Relaxed crystal structures

Rb2Hg3Sn2S8 (P21/c), relaxed in r2SCAN+rVV10:
{"group": "P2_1/c", "cell": {"a": 10.151, "b": 6.551, "c": 13.314, "beta": 96.74}, "sites": [["Rb", "4e", 0.2296, 0.154, 0.3109], ["Hg", "2a", 0, 0, 0], ["Hg", "4e", 0.5008, 0.7111, 0.3897], ["Sn", "4e", 0.2791, 0.6883, 0.081], ["S", "4e", 0.0729, 0.7024, 0.6415], ["S", "4e", 0.2664, 0.6818, 0.4105], ["S", "4e", 0.27, 0.1787, 0.5743], ["S", "4e", 0.4645, 0.6747, 0.6812]]}

KAg3S2 (Fd-3m), relaxed in r2SCAN+rVV10:
{"group": "Fd-3m", "origin": 2, "cell": {"a": 12.933}, "sites": [["K", "16c", 0, 0, 0], ["Ag", "48f", 0.4614, 0.125, 0.125], ["S", "32e", 0.2432, 0.2432, 0.2432]]}

Sm3CuSiS7 (P63), relaxed in r2SCAN+rVV10:
{"group": "P6_3", "cell": {"a": 10.02, "c": 5.707}, "sites": [["Sm", "6c", 0.1264, 0.3573, 0], ["Cu", "2a", 0, 0, 0.4712], ["Si", "2b", "1/3", "2/3", 0.5869], ["S", "2b", "1/3", "2/3", 0.2195], ["S", "6c", 0.0898, 0.2538, 0.4828], ["S", "6c", 0.1093, 0.5855, 0.7314]]}
